Relaxed crystal structures

NdRuSi2 (P21/m), relaxed in PBE:
{"group": "P2_1/m", "cell": {"a": 4.497, "b": 4.083, "c": 8.307, "beta": 101.97}, "sites": [["Nd", "2e", 0.0854, 0.25, 0.2003], ["Ru", "2e", 0.3803, 0.25, 0.6123], ["Si", "2e", 0.4636, 0.25, 0.9083], ["Si", "2e", 0.8325, 0.25, 0.5086]]}

NdRh2Si2 (I4/mmm), relaxed in PBE:
{"group": "I4/mmm", "cell": {"a": 4.105, "c": 10.186}, "sites": [["Nd", "2a", 0, 0, 0], ["Rh", "4d", 0, 0.5, 0.25], ["Si", "4e", 0, 0, 0.3752]]}

NdPtSi (I41md), relaxed in PBE:
{"group": "I4_1md", "cell": {"a": 4.223, "c": 14.486}, "sites": [["Nd", "4a", 0, 0, 0], ["Pt", "4a", 0, 0, 0.5873], ["Si", "4a", 0, 0, 0.4194]]}

NdIrSi (P213), relaxed in PBE:
{"group": "P2_13", "cell": {"a": 6.357}, "sites": [["Nd", "4a", 0.121, 0.121, 0.121], ["Ir", "4a", 0.4312, 0.4312, 0.4312], ["Si", "4a", 0.8355, 0.8355, 0.8355]]}

NdIrAl4Si2 (P4/mmm), relaxed in PBE:
{"group": "P4/mmm", "cell": {"a": 4.257, "c": 8.057}, "sites": [["Nd", "1b", 0, 0, 0.5], ["Ir", "1a", 0, 0, 0], ["Al", "4i", 0, 0.5, 0.1677], ["Si", "2h", 0.5, 0.5, 0.3563]]}

NdBeSi (P63/mmc), relaxed in PBE:
{"group": "P6_3/mmc", "cell": {"a": 3.954, "c": 8.489}, "sites": [["Nd", "2a", 0, 0, 0], ["Be", "2c", "1/3", "2/3", 0.25], ["Si", "2d", "1/3", "2/3", 0.75]]}

NdMn2Si2 (I4/mmm), relaxed in PBE:
{"group": "I4/mmm", "cell": {"a": 3.964, "c": 10.518}, "sites": [["Nd", "2a", 0, 0, 0], ["Mn", "4d", 0, 0.5, 0.25], ["Si", "4e", 0, 0, 0.3758]]}

NdScSi (I4/mmm), relaxed in PBE:
{"group": "I4/mmm", "cell": {"a": 4.295, "c": 15.89}, "sites": [["Nd", "4e", 0, 0, 0.3235], ["Sc", "4c", 0, 0.5, 0], ["Si", "4e", 0, 0, 0.1217]]}

NdRu3Si2 (P6/mmm), no spin, relaxed in PBE:
{"group": "P6/mmm", "cell": {"a": 5.638, "c": 3.621}, "sites": [["Nd", "1a", 0, 0, 0], ["Ru", "3g", 0.5, 0, 0.5], ["Si", "2c", "1/3", "2/3", 0]]}
